Relaxed structures from a DFT study of an adlayer of OH on Si-terminated HfSi(210) (axes b < c < a)

They can include metastable forms and reference structures, such as a clean host or a free molecule. Learned potentials proposed many of the starting structures, and made any amorphous part.

A slab (H8Hf24O8Si24), relaxed in rev-vdW-DF2 with the first 20 atoms held:
64
Lattice="11.48 0 0 -4.7718 9.3161 0 0 0 22.5" pbc="T T F"
Si 0.788 1.233 6
Si 4.815 4.577 6
Si -1.598 5.891 6
Si 2.429 9.235 6
Hf 9.566 1.217 6.156
Hf 3.223 2.393 6.156
Hf 7.18 5.875 6.156
Hf 0.837 7.051 6.156
Hf 6.514 2.595 6.669
Hf 0.172 3.771 6.669
Hf 4.129 7.253 6.669
Hf -2.214 8.428 6.669
Si 4.923 0.411 6.825
Si 8.95 3.754 6.825
Si 2.537 5.069 6.825
Si 6.564 8.412 6.825
Si 2.329 3.303 8.543
Si 7.395 4.618 8.543
Si -0.057 7.961 8.543
Si 5.009 9.276 8.543
Hf 7.078 0.004 8.691
Hf 0.786 1.087 8.683
Hf 4.69 4.672 8.684
Hf -1.597 5.742 8.677
Hf 4.027 1.352 9.207
Hf 9.191 2.478 9.226
Hf 1.645 6.015 9.218
Hf 6.801 7.133 9.226
Si 6.479 2.522 9.415
Si 0.087 3.788 9.412
Si 4.086 7.186 9.401
Si -2.299 8.447 9.413
Si -0.1 1.929 11.045
Si 4.854 3.433 11.006
Si -2.47 6.598 11.02
Si 2.506 8.099 11.055
Hf 2.187 3.427 11.313
Hf 7.424 4.462 11.31
Hf -0.184 8.093 11.335
Hf 5.039 9.117 11.31
Hf 1.7 0.066 12.035
Si 4.048 1.52 11.996
Si 9.336 2.424 12.012
Hf -0.686 4.728 12.018
Hf 4.388 5.994 11.964
Si 1.676 6.167 12.008
Si 6.968 7.078 11.986
Hf 6.778 1.364 12.092
O 6.875 3.372 13.032
O 0.991 3.655 13.074
O 4.559 7.946 13.068
O -1.397 8.309 13.07
H 0.825 2.77 13.495
H 6.077 3.77 13.478
H -1.549 7.425 13.501
O 4.693 5.037 13.718
O 6.95 0.436 13.787
O 1.145 0.842 13.808
O -1.276 5.534 13.758
H 5.248 7.918 13.763
H 2.76 9.009 14.021
H 3.979 4.694 14.279
H 1.723 0.731 14.582
H -0.897 5.303 14.622

A slab (H10Hf24O10Si24), relaxed in rev-vdW-DF2 with the first 20 atoms held:
68
Lattice="11.48 0 0 -4.7718 9.3161 0 0 0 22.5" pbc="T T F"
Si 0.788 1.233 6
Si 4.815 4.577 6
Si -1.598 5.891 6
Si 2.429 9.235 6
Hf 9.566 1.217 6.156
Hf 3.223 2.393 6.156
Hf 7.18 5.875 6.156
Hf 0.837 7.051 6.156
Hf 6.514 2.595 6.669
Hf 0.172 3.771 6.669
Hf 4.129 7.253 6.669
Hf -2.214 8.428 6.669
Si 4.923 0.411 6.825
Si 8.95 3.754 6.825
Si 2.537 5.069 6.825
Si 6.564 8.412 6.825
Si 2.329 3.303 8.543
Si 7.395 4.618 8.543
Si -0.057 7.961 8.543
Si 5.009 9.276 8.543
Hf 7.081 0.018 8.685
Hf 0.775 1.101 8.699
Hf 4.691 4.666 8.681
Hf -1.61 5.76 8.678
Hf 4.029 1.351 9.235
Hf 9.201 2.495 9.237
Hf 1.644 6.02 9.193
Hf 6.792 7.105 9.19
Si 6.477 2.534 9.407
Si 0.081 3.821 9.436
Si 4.078 7.179 9.387
Si -2.312 8.448 9.462
Si 4.868 3.455 11.018
Si 2.489 8.081 11.009
Si -0.06 1.942 11.075
Si -2.406 6.558 11.068
Hf 5.035 9.106 11.249
Hf 2.203 3.468 11.326
Hf 7.391 4.483 11.312
Hf -0.159 8.133 11.279
Si 7.028 7.386 11.833
Hf 6.808 1.315 11.971
Si 9.332 2.3 11.986
Hf 4.358 6.004 11.999
Si 1.657 6.168 11.957
Si 4.114 1.569 12.066
Hf -0.667 4.748 12.124
Hf 1.809 0.202 12.184
O 6.513 5.99 12.829
O 4.574 7.965 13.024
O -1.306 8.373 13.046
O 7.012 3.283 13.079
O 1.074 3.736 13.141
O 9.798 3.176 13.446
H 6.185 3.54 13.547
H -1.399 7.462 13.486
H 3.78 8.365 13.471
H 0.901 2.873 13.598
O 7.131 0.326 13.707
O 4.362 5.043 13.787
O -1.179 5.839 13.811
H 6.506 5.954 13.81
O 1.134 0.918 13.914
H 9.003 3.492 13.928
H 3.577 4.591 14.138
H 1.637 9.283 14.248
H 0.274 0.691 14.303
H -0.683 5.665 14.629

A slab (H10Hf24O10Si24), relaxed in rev-vdW-DF2 with the first 20 atoms held:
68
Lattice="11.48 0 0 -4.7718 9.3161 0 0 0 22.5" pbc="T T F"
Si 0.788 1.233 6
Si 4.815 4.577 6
Si -1.598 5.891 6
Si 2.429 9.235 6
Hf 9.566 1.217 6.156
Hf 3.223 2.393 6.156
Hf 7.18 5.875 6.156
Hf 0.837 7.051 6.156
Hf 6.514 2.595 6.669
Hf 0.172 3.771 6.669
Hf 4.129 7.253 6.669
Hf -2.214 8.428 6.669
Si 4.923 0.411 6.825
Si 8.95 3.754 6.825
Si 2.537 5.069 6.825
Si 6.564 8.412 6.825
Si 2.329 3.303 8.543
Si 7.395 4.618 8.543
Si -0.057 7.961 8.543
Si 5.009 9.276 8.543
Hf 0.787 1.089 8.682
Hf 4.701 4.66 8.696
Hf -1.602 5.742 8.693
Hf 2.312 9.309 8.674
Hf 4.032 1.366 9.191
Hf 9.205 2.474 9.195
Hf 1.616 6.008 9.224
Hf 6.804 7.164 9.267
Si 6.489 2.505 9.405
Si 0.083 3.775 9.406
Si 4.073 7.176 9.431
Si -2.29 8.466 9.429
Si -0.089 1.93 11.045
Si 4.896 3.419 11.038
Si -2.461 6.581 11.03
Si 2.487 8.144 11.046
Hf 5.027 9.129 11.247
Hf 2.228 3.407 11.251
Hf 7.452 4.37 11.306
Hf -0.19 8.105 11.398
Si 1.942 6.05 11.89
Hf 6.815 1.327 12.044
Si 4.088 1.472 11.954
Si 9.327 2.394 11.961
Hf -0.711 4.669 12.044
Hf 4.533 5.974 12.009
Si 7.006 6.919 12.017
Hf 1.715 0.132 12.058
O 0.509 6.466 12.878
O 1.036 3.77 12.994
O 4.685 8.034 13.046
O 6.917 3.307 13.105
O -1.434 8.393 13.142
H 0.98 2.857 13.45
O 7.382 7.928 13.412
H 6.125 3.741 13.528
H 3.882 8.405 13.5
H -1.746 7.574 13.592
O 1.243 1.272 13.72
O 7.177 0.4 13.81
O 4.806 5.03 13.783
O -1.52 5.183 13.815
H 6.533 8.221 13.818
H 0.494 6.532 13.857
H -2.341 4.793 14.157
H 4.058 4.626 14.253
H 1.625 1.017 14.577
H 7.406 0.951 14.579

A slab (H10Hf24O10Si24), relaxed in rev-vdW-DF2 with the first 20 atoms held:
68
Lattice="11.48 0 0 -4.7718 9.3161 0 0 0 22.5" pbc="T T F"
Si 0.788 1.233 6
Si 4.815 4.577 6
Si -1.598 5.891 6
Si 2.429 9.235 6
Hf 9.566 1.217 6.156
Hf 3.223 2.393 6.156
Hf 7.18 5.875 6.156
Hf 0.837 7.051 6.156
Hf 6.514 2.595 6.669
Hf 0.172 3.771 6.669
Hf 4.129 7.253 6.669
Hf -2.214 8.428 6.669
Si 4.923 0.411 6.825
Si 8.95 3.754 6.825
Si 2.537 5.069 6.825
Si 6.564 8.412 6.825
Si 2.329 3.303 8.543
Si 7.395 4.618 8.543
Si -0.057 7.961 8.543
Si 5.009 9.276 8.543
Hf 7.084 0.004 8.696
Hf 0.787 1.092 8.704
Hf 4.698 4.661 8.688
Hf -1.604 5.754 8.68
Hf 9.19 2.501 9.226
Hf 1.646 6.025 9.197
Hf 6.806 7.128 9.227
Hf 4.034 1.327 9.264
Si 6.477 2.51 9.418
Si 0.082 3.811 9.421
Si 4.091 7.18 9.416
Si -2.306 8.431 9.41
Si 4.865 3.485 11.05
Si -0.086 1.936 11.051
Si -2.462 6.574 11.066
Si 2.484 8.127 11.071
Hf -0.165 8.066 11.225
Hf 2.173 3.502 11.316
Hf 7.4 4.466 11.269
Hf 5.086 9.062 11.267
Hf 1.712 0.03 12.021
Si 3.922 1.638 12.003
Si 9.315 2.289 11.953
Si 1.687 6.149 11.966
Si 6.972 7.065 12.029
Hf 6.789 1.347 12.077
Hf -0.655 4.765 12.142
Hf 4.412 6.029 12.081
O 4.567 7.991 13.032
O -1.244 8.435 13.031
O 7.014 3.418 13.117
O 0.995 3.632 13.11
O 4.955 1.345 13.409
O 9.668 3.254 13.398
H 0.84 2.755 13.547
H -1.315 7.535 13.503
H 3.813 8.483 13.495
H 6.218 3.802 13.572
O 7.501 0.419 13.765
H 4.651 0.468 13.76
O 1.095 0.802 13.771
H 8.775 3.497 13.758
O 4.698 5.035 13.802
O -1.061 5.914 13.789
H 0.394 0.419 14.321
H 3.987 4.573 14.275
H 6.999 0.475 14.596
H -1.398 5.504 14.603

A slab (H10Hf24O10Si24), relaxed in rev-vdW-DF2 with the first 20 atoms held:
68
Lattice="11.48 0 0 -4.7718 9.3161 0 0 0 22.5" pbc="T T F"
Si 0.788 1.233 6
Si 4.815 4.577 6
Si -1.598 5.891 6
Si 2.429 9.235 6
Hf 9.566 1.217 6.156
Hf 3.223 2.393 6.156
Hf 7.18 5.875 6.156
Hf 0.837 7.051 6.156
Hf 6.514 2.595 6.669
Hf 0.172 3.771 6.669
Hf 4.129 7.253 6.669
Hf -2.214 8.428 6.669
Si 4.923 0.411 6.825
Si 8.95 3.754 6.825
Si 2.537 5.069 6.825
Si 6.564 8.412 6.825
Si 2.329 3.303 8.543
Si 7.395 4.618 8.543
Si -0.057 7.961 8.543
Si 5.009 9.276 8.543
Hf 0.759 1.119 8.708
Hf 4.688 4.639 8.69
Hf -1.624 5.752 8.711
Hf 2.301 9.31 8.691
Hf 4.063 1.336 9.21
Hf 9.227 2.488 9.213
Hf 1.643 6.013 9.155
Hf 6.787 7.139 9.213
Si -2.321 8.464 9.342
Si 6.516 2.51 9.45
Si 0.097 3.804 9.43
Si 4.084 7.163 9.399
Si 4.908 3.425 11.045
Si -2.522 6.769 11.033
Si 2.46 8.044 11.04
Si -0.06 2.036 11.177
Hf -0.193 7.979 11.349
Hf 5.046 9.094 11.266
Hf 2.26 3.423 11.421
Hf 7.45 4.468 11.469
Hf 1.596 0.071 11.877
Si 3.988 1.392 11.893
Si 9.259 2.285 11.899
Si 1.657 6.022 11.876
Hf 4.397 5.99 11.97
Si 6.891 7.135 12.002
Hf 6.776 1.323 12.145
Hf -0.842 4.68 12.09
O 4.52 7.924 12.975
O 8.814 4.998 13.123
O 6.828 3.24 13.175
O 4.866 1.317 13.39
O -0.403 8.108 13.382
H 3.742 8.404 13.433
O 2.365 3.288 13.451
H 5.993 3.553 13.599
O 7.36 0.171 13.729
H 4.666 0.377 13.72
O 1.77 0.582 13.743
O 4.53 5.057 13.782
H 3.096 3.822 13.851
O -0.168 4.325 13.878
H 8.671 4.399 13.885
H -1.126 7.766 13.935
H 0.736 3.962 14.033
H 1.968 1.497 14.05
H 1.949 9.169 14.389
H 4.765 5.589 14.562

A slab (H12Hf24O12Si24), relaxed in rev-vdW-DF2 with the first 20 atoms held:
72
Lattice="11.48 0 0 -4.7718 9.3161 0 0 0 22.5" pbc="T T F"
Si 0.788 1.233 6
Si 4.815 4.577 6
Si -1.598 5.891 6
Si 2.429 9.235 6
Hf 9.566 1.217 6.156
Hf 3.223 2.393 6.156
Hf 7.18 5.875 6.156
Hf 0.837 7.051 6.156
Hf 6.514 2.595 6.669
Hf 0.172 3.771 6.669
Hf 4.129 7.253 6.669
Hf -2.214 8.428 6.669
Si 4.923 0.411 6.825
Si 8.95 3.754 6.825
Si 2.537 5.069 6.825
Si 6.564 8.412 6.825
Si 2.329 3.303 8.543
Si 7.395 4.618 8.543
Si -0.057 7.961 8.543
Si 5.009 9.276 8.543
Hf 0.761 1.113 8.709
Hf 4.698 4.632 8.678
Hf -1.613 5.748 8.721
Hf 2.305 9.292 8.704
Hf 4.059 1.339 9.184
Hf 1.665 5.989 9.184
Hf 6.795 7.145 9.194
Hf 9.192 2.508 9.335
Si -2.303 8.467 9.335
Si 6.505 2.486 9.44
Si 0.088 3.789 9.388
Si 4.109 7.128 9.412
Si 4.886 3.428 11.026
Si -2.52 6.802 11.02
Si 2.47 8.013 11.024
Si -0.069 2.008 11.133
Hf 2.244 3.361 11.309
Hf 5.098 9.028 11.254
Hf 7.485 4.463 11.377
Hf -0.18 8.003 11.376
Hf 1.612 0.074 11.879
Si 3.96 1.393 11.9
Hf -0.816 4.781 11.874
Si 1.58 6.018 11.937
Si 6.906 7.134 11.991
Hf 6.75 1.294 12.056
Hf 4.456 5.961 12.117
Si 9.364 2.141 12.193
O 6.914 3.175 13.02
O 8.841 4.915 12.976
O 4.521 7.948 12.994
O 4.898 1.338 13.361
O 2.206 3.373 13.402
O 2.584 5.917 13.383
O -0.306 8.123 13.413
H 3.729 8.423 13.431
H 6.155 3.644 13.498
O 7.42 0.292 13.722
H 4.78 0.401 13.735
H 8.726 4.301 13.737
O 5.112 4.931 13.747
H 2.489 4.972 13.731
O 1.68 0.6 13.797
H 0.685 3.952 13.83
O -0.232 4.327 13.756
O 9.535 2.341 13.853
H 2.199 2.5 13.86
H 0.082 7.486 14.034
H -1.209 2.994 14.068
H 7.861 0.849 14.393
H 1.414 0.076 14.569
H 4.572 4.857 14.552

A slab (H12Hf24O12Si24), relaxed in rev-vdW-DF2 with the first 20 atoms held:
72
Lattice="11.48 0 0 -4.7718 9.3161 0 0 0 22.5" pbc="T T F"
Si 0.788 1.233 6
Si 4.815 4.577 6
Si -1.598 5.891 6
Si 2.429 9.235 6
Hf 9.566 1.217 6.156
Hf 3.223 2.393 6.156
Hf 7.18 5.875 6.156
Hf 0.837 7.051 6.156
Hf 6.514 2.595 6.669
Hf 0.172 3.771 6.669
Hf 4.129 7.253 6.669
Hf -2.214 8.428 6.669
Si 4.923 0.411 6.825
Si 8.95 3.754 6.825
Si 2.537 5.069 6.825
Si 6.564 8.412 6.825
Si 2.329 3.303 8.543
Si 7.395 4.618 8.543
Si -0.057 7.961 8.543
Si 5.009 9.276 8.543
Hf 0.76 1.112 8.711
Hf 4.697 4.634 8.679
Hf -1.613 5.748 8.725
Hf 2.305 9.29 8.698
Hf 4.057 1.335 9.179
Hf 1.665 5.993 9.175
Hf 6.794 7.145 9.201
Hf 9.195 2.507 9.338
Si -2.306 8.463 9.339
Si 6.506 2.482 9.432
Si 0.092 3.79 9.389
Si 4.108 7.13 9.413
Si 4.892 3.417 11.009
Si -2.519 6.801 11.032
Si 2.473 8.024 11.014
Si -0.061 2.011 11.137
Hf 5.109 9.025 11.248
Hf 2.251 3.365 11.316
Hf 7.496 4.458 11.372
Hf -0.178 8.008 11.366
Hf 1.607 0.07 11.887
Si 3.955 1.385 11.898
Hf -0.805 4.773 11.877
Si 1.58 6.014 11.922
Si 6.901 7.114 12.016
Hf 6.75 1.301 12.052
Hf 4.44 5.961 12.142
Si 9.366 2.13 12.193
O 6.916 3.186 13.016
O 8.859 4.899 12.976
O 4.531 7.94 12.996
O 4.897 1.359 13.359
O 2.297 3.401 13.428
O 2.533 6.037 13.402
O -0.225 8.132 13.406
H 3.74 8.412 13.434
H 6.127 3.647 13.464
O 7.415 0.292 13.712
H 4.799 0.419 13.733
H 8.734 4.287 13.737
O 4.94 4.749 13.7
O 1.666 0.607 13.8
O 9.54 2.341 13.85
H 0.724 3.958 13.836
O -0.201 4.306 13.751
H 2.426 5.149 13.843
H 2.213 2.516 13.856
H 4.217 4.184 14.046
H 0.274 7.553 14.007
H -1.192 2.98 14.063
H 7.823 0.846 14.406
H 1.388 0.103 14.581

A slab (H12Hf24O12Si24), relaxed in rev-vdW-DF2 with the first 20 atoms held:
72
Lattice="11.48 0 0 -4.7718 9.3161 0 0 0 22.5" pbc="T T F"
Si 0.788 1.233 6
Si 4.815 4.577 6
Si -1.598 5.891 6
Si 2.429 9.235 6
Hf 9.566 1.217 6.156
Hf 3.223 2.393 6.156
Hf 7.18 5.875 6.156
Hf 0.837 7.051 6.156
Hf 6.514 2.595 6.669
Hf 0.172 3.771 6.669
Hf 4.129 7.253 6.669
Hf -2.214 8.428 6.669
Si 4.923 0.411 6.825
Si 8.95 3.754 6.825
Si 2.537 5.069 6.825
Si 6.564 8.412 6.825
Si 2.329 3.303 8.543
Si 7.395 4.618 8.543
Si -0.057 7.961 8.543
Si 5.009 9.276 8.543
Hf 0.761 1.113 8.709
Hf 4.698 4.632 8.677
Hf -1.613 5.748 8.721
Hf 2.305 9.292 8.704
Hf 4.059 1.339 9.184
Hf 1.665 5.989 9.183
Hf 6.795 7.145 9.194
Hf 9.192 2.508 9.335
Si -2.303 8.466 9.336
Si 6.505 2.486 9.439
Si 0.088 3.789 9.388
Si 4.109 7.128 9.412
Si 4.885 3.428 11.025
Si -2.521 6.801 11.021
Si 2.47 8.013 11.023
Si -0.069 2.008 11.134
Hf 2.244 3.361 11.31
Hf 5.099 9.027 11.253
Hf 7.485 4.463 11.376
Hf -0.18 8.003 11.375
Hf 1.611 0.074 11.88
Si 3.96 1.393 11.901
Hf -0.816 4.779 11.874
Si 1.579 6.019 11.936
Si 6.905 7.131 11.993
Hf 6.75 1.294 12.055
Hf 4.454 5.961 12.121
Si 9.362 2.139 12.192
O 6.911 3.175 13.018
O 8.842 4.911 12.976
O 4.52 7.949 12.993
O 4.898 1.339 13.362
O 2.207 3.373 13.403
O 2.58 5.923 13.386
O -0.302 8.125 13.413
H 3.729 8.426 13.429
H 6.15 3.644 13.494
O 7.418 0.289 13.719
H 4.78 0.401 13.735
H 8.726 4.295 13.735
O 5.102 4.921 13.748
H 2.482 4.979 13.735
O 1.678 0.597 13.799
H 0.685 3.95 13.83
O -0.233 4.324 13.756
O 9.532 2.34 13.851
H 2.201 2.501 13.862
H 0.091 7.489 14.033
H -1.21 2.991 14.067
H 7.852 0.849 14.393
H 4.545 4.815 14.538
H 1.41 0.075 14.571

A slab (H12Hf24O12Si24), relaxed in rev-vdW-DF2 with the first 20 atoms held:
72
Lattice="11.48 0 0 -4.7718 9.3161 0 0 0 22.5" pbc="T T F"
Si 0.788 1.233 6
Si 4.815 4.577 6
Si -1.598 5.891 6
Si 2.429 9.235 6
Hf 9.566 1.217 6.156
Hf 3.223 2.393 6.156
Hf 7.18 5.875 6.156
Hf 0.837 7.051 6.156
Hf 6.514 2.595 6.669
Hf 0.172 3.771 6.669
Hf 4.129 7.253 6.669
Hf -2.214 8.428 6.669
Si 4.923 0.411 6.825
Si 8.95 3.754 6.825
Si 2.537 5.069 6.825
Si 6.564 8.412 6.825
Si 2.329 3.303 8.543
Si 7.395 4.618 8.543
Si -0.057 7.961 8.543
Si 5.009 9.276 8.543
Hf 0.75 1.114 8.705
Hf 4.703 4.616 8.681
Hf -1.592 5.739 8.731
Hf 2.314 9.273 8.698
Hf 4.039 1.347 9.175
Hf 1.638 6.002 9.164
Hf 6.779 7.146 9.188
Si -2.314 8.473 9.323
Si 6.51 2.467 9.438
Hf 9.209 2.506 9.356
Si 0.107 3.792 9.435
Si 4.094 7.109 9.414
Si -2.591 6.774 10.935
Si 4.937 3.383 11.027
Si 2.473 8.027 11.054
Si -0.044 1.963 11.154
Hf -0.17 7.923 11.24
Hf 2.301 3.285 11.335
Hf 5.098 8.981 11.253
Hf 7.533 4.42 11.411
Hf 1.607 -0.001 11.887
Si 4.016 1.125 11.917
Si 1.756 5.883 11.916
Hf -0.72 4.832 11.992
Si 6.9 7.063 12.017
Hf 6.754 1.268 12.059
Si 9.386 2.105 12.192
Hf 4.458 5.915 12.216
O 8.885 4.879 13.039
O -0.593 6.841 13.013
O 4.562 7.923 13.032
O 6.961 3.158 13.058
O 4.888 1.455 13.415
O 2.388 3.216 13.417
H 6.162 3.577 13.51
O 2.539 6.153 13.47
H 3.757 8.352 13.469
H -1.386 6.96 13.572
O 7.38 0.301 13.754
O 1.69 0.42 13.836
H 2.29 2.327 13.832
H 0.792 3.733 13.83
O -0.131 4.093 13.792
H 8.752 4.223 13.761
O 4.886 4.689 13.756
O 9.55 2.273 13.851
H 4.906 0.706 14.046
H 4.153 4.073 13.989
H -1.151 2.896 14.06
H 2.379 5.389 14.067
H 7.864 0.869 14.387
H 1.064 0.142 14.525

A slab (H14Hf24O14Si24), relaxed in rev-vdW-DF2 with the first 20 atoms held:
76
Lattice="11.48 0 0 -4.7718 9.3161 0 0 0 22.5" pbc="T T F"
Si 0.788 1.233 6
Si 4.815 4.577 6
Si -1.598 5.891 6
Si 2.429 9.235 6
Hf 9.566 1.217 6.156
Hf 3.223 2.393 6.156
Hf 7.18 5.875 6.156
Hf 0.837 7.051 6.156
Hf 6.514 2.595 6.669
Hf 0.172 3.771 6.669
Hf 4.129 7.253 6.669
Hf -2.214 8.428 6.669
Si 4.923 0.411 6.825
Si 8.95 3.754 6.825
Si 2.537 5.069 6.825
Si 6.564 8.412 6.825
Si 2.329 3.303 8.543
Si 7.395 4.618 8.543
Si -0.057 7.961 8.543
Si 5.009 9.276 8.543
Hf 0.738 1.15 8.677
Hf 4.696 4.601 8.739
Hf 2.305 9.268 8.696
Hf -1.664 5.787 8.753
Hf 4.065 1.356 9.179
Hf 9.206 2.477 9.202
Hf 6.804 7.139 9.177
Hf 1.651 5.983 9.299
Si -2.322 8.528 9.29
Si 6.545 2.449 9.381
Si 0.047 3.854 9.403
Si 4.151 7.11 9.365
Si 5.048 3.223 11.001
Si -2.642 6.974 10.978
Si 2.677 7.981 10.952
Si -0.107 2.061 11.067
Hf 5.028 9.243 11.217
Hf 2.231 3.495 11.346
Hf 7.446 4.564 11.365
Hf -0.19 8.142 11.413
Hf 1.654 0.262 11.705
Hf -0.827 4.999 11.815
Hf 4.527 5.842 11.92
Hf 6.895 1.209 11.968
Si 9.301 2.597 12.006
Si 1.778 6.186 12.041
Si 3.948 1.504 12.175
Si 6.758 7.485 12.161
O 0.699 4.049 12.938
O 3.417 4.295 12.962
O 8.843 5.034 12.959
O 0.997 9.002 12.995
O 8.626 0.142 13.063
O 6.14 4.829 13.07
O -0.696 6.817 13.055
H -2.89 5.847 13.478
H 0.407 3.373 13.584
H 3.814 3.654 13.601
H 1.462 8.324 13.553
O 1.821 0.152 13.71
H 9.032 0.774 13.704
O 9.73 2.52 13.682
H 6.552 3.152 13.734
O 1.775 6.538 13.694
O 4.124 1.822 13.849
O 6.801 2.201 13.765
H 6.433 5.445 13.784
H -0.019 6.774 13.772
O 4.281 6.754 13.759
O 7.31 7.103 13.753
H 4.278 7.737 13.764
H 2.767 6.544 13.982
H 5.077 1.775 14.132
H -3.678 7.91 14.079
H 2.511 0.595 14.241
H 8.981 2.854 14.22

A slab (H14Hf24O14Si24), relaxed in rev-vdW-DF2 with the first 20 atoms held:
76
Lattice="11.48 0 0 -4.7718 9.3161 0 0 0 22.5" pbc="T T F"
Si 0.788 1.233 6
Si 4.815 4.577 6
Si -1.598 5.891 6
Si 2.429 9.235 6
Hf 9.566 1.217 6.156
Hf 3.223 2.393 6.156
Hf 7.18 5.875 6.156
Hf 0.837 7.051 6.156
Hf 6.514 2.595 6.669
Hf 0.172 3.771 6.669
Hf 4.129 7.253 6.669
Hf -2.214 8.428 6.669
Si 4.923 0.411 6.825
Si 8.95 3.754 6.825
Si 2.537 5.069 6.825
Si 6.564 8.412 6.825
Si 2.329 3.303 8.543
Si 7.395 4.618 8.543
Si -0.057 7.961 8.543
Si 5.009 9.276 8.543
Hf 0.751 1.092 8.681
Hf 4.693 4.63 8.665
Hf -1.627 5.765 8.725
Hf 2.303 9.27 8.758
Hf 4.023 1.344 9.213
Hf 9.19 2.489 9.182
Hf 1.655 5.976 9.242
Hf 6.795 7.16 9.174
Si 0.073 3.834 9.323
Si 6.519 2.47 9.409
Si 4.111 7.145 9.359
Si -2.324 8.497 9.363
Si -0.156 2.136 10.917
Si 4.989 3.439 10.986
Si -2.593 6.791 10.977
Si 2.574 7.754 11.028
Hf 2.225 3.346 11.236
Hf 7.503 4.388 11.413
Hf 5.022 9.093 11.424
Hf -0.172 8.169 11.461
Hf 1.601 0.221 11.791
Hf 6.936 1.117 11.848
Hf -0.876 4.747 11.799
Hf 4.391 5.851 11.84
Si 9.341 2.437 11.897
Si 4.17 1.558 11.958
Si 6.782 6.955 12.074
O 2.874 4.487 13.038
O -0.133 6.521 12.954
O 8.432 0.034 13.137
O 11.316 0.096 13.081
O 1.617 2.03 13.13
O 6.955 2.908 13.084
O 8.9 4.994 13.073
O -1.737 8.625 13.132
O 1.021 9.063 13.137
Si 1.355 5.426 13.154
H -0.196 0.977 13.51
H 6.127 3.142 13.548
H -2.891 5.797 13.556
H 1.582 8.392 13.604
O 4.204 1.808 13.696
H 2.383 2 13.748
H -0.677 6.79 13.73
H 8.819 0.597 13.836
H 3.469 4.298 13.805
O 7.211 6.973 13.762
H -1.373 9.215 13.822
H 0.656 3.407 13.897
O 4.652 5.923 13.88
O 0.317 4.338 13.976
H 4.887 1.194 14.055
O 2.019 6.599 14.142
H 7.193 7.904 14.071
H 5.486 6.297 14.233
H 3 6.506 14.286

A slab (H14Hf24O14Si24), relaxed in rev-vdW-DF2 with the first 20 atoms held:
76
Lattice="11.48 0 0 -4.7718 9.3161 0 0 0 22.5" pbc="T T F"
Si 0.788 1.233 6
Si 4.815 4.577 6
Si -1.598 5.891 6
Si 2.429 9.235 6
Hf 9.566 1.217 6.156
Hf 3.223 2.393 6.156
Hf 7.18 5.875 6.156
Hf 0.837 7.051 6.156
Hf 6.514 2.595 6.669
Hf 0.172 3.771 6.669
Hf 4.129 7.253 6.669
Hf -2.214 8.428 6.669
Si 4.923 0.411 6.825
Si 8.95 3.754 6.825
Si 2.537 5.069 6.825
Si 6.564 8.412 6.825
Si 2.329 3.303 8.543
Si 7.395 4.618 8.543
Si -0.057 7.961 8.543
Si 5.009 9.276 8.543
Hf 0.751 1.116 8.662
Hf 4.682 4.672 8.67
Hf -1.641 5.769 8.708
Hf 2.298 9.3 8.705
Hf 4.046 1.352 9.184
Hf 9.177 2.511 9.237
Hf 6.804 7.129 9.157
Si 6.496 2.504 9.33
Hf 1.67 5.991 9.261
Si 4.119 7.16 9.363
Si -2.327 8.511 9.384
Si 0.06 3.865 9.463
Si 4.957 3.348 10.882
Si -0.067 1.998 10.991
Si -2.498 6.793 11.015
Si 2.649 8.018 11.021
Hf 5.063 9.191 11.323
Hf 2.217 3.533 11.369
Hf -0.193 8.257 11.393
Hf 7.356 4.505 11.466
Hf 6.676 1.254 11.782
Hf 1.733 0.22 11.945
Si 9.293 2.394 11.935
Hf 4.451 5.908 11.886
Si 3.995 1.628 11.97
Si 6.874 7.334 12.003
Si 1.51 6.301 12.134
Hf -0.868 4.848 12.495
O 0.812 3.723 13.036
O 3.303 4.479 12.976
O 1.171 9.134 13.049
O 7.21 2.735 13.103
O 5.938 4.88 13.109
O 8.595 5.045 13.117
O -1.51 8.576 13.112
O 5.11 9.3 13.384
H 0.709 2.853 13.512
O 9.857 2.888 13.509
H 1.563 8.364 13.549
H 6.551 3.298 13.584
H 3.84 3.973 13.612
O 1.022 0.992 13.733
H 8.372 5.818 13.686
O 4.291 6.826 13.743
O 7.268 7.217 13.702
H -1.569 7.756 13.659
H 10.568 0.549 13.803
H 6.203 5.541 13.789
O 1.794 6.666 13.773
H 4.508 7.789 13.826
H 9.07 3.12 14.05
H 2.814 6.673 13.974
O -0.806 5.954 14.154
H 6.726 7.852 14.211
H 0.103 6.209 14.436
H 1.623 0.87 14.49
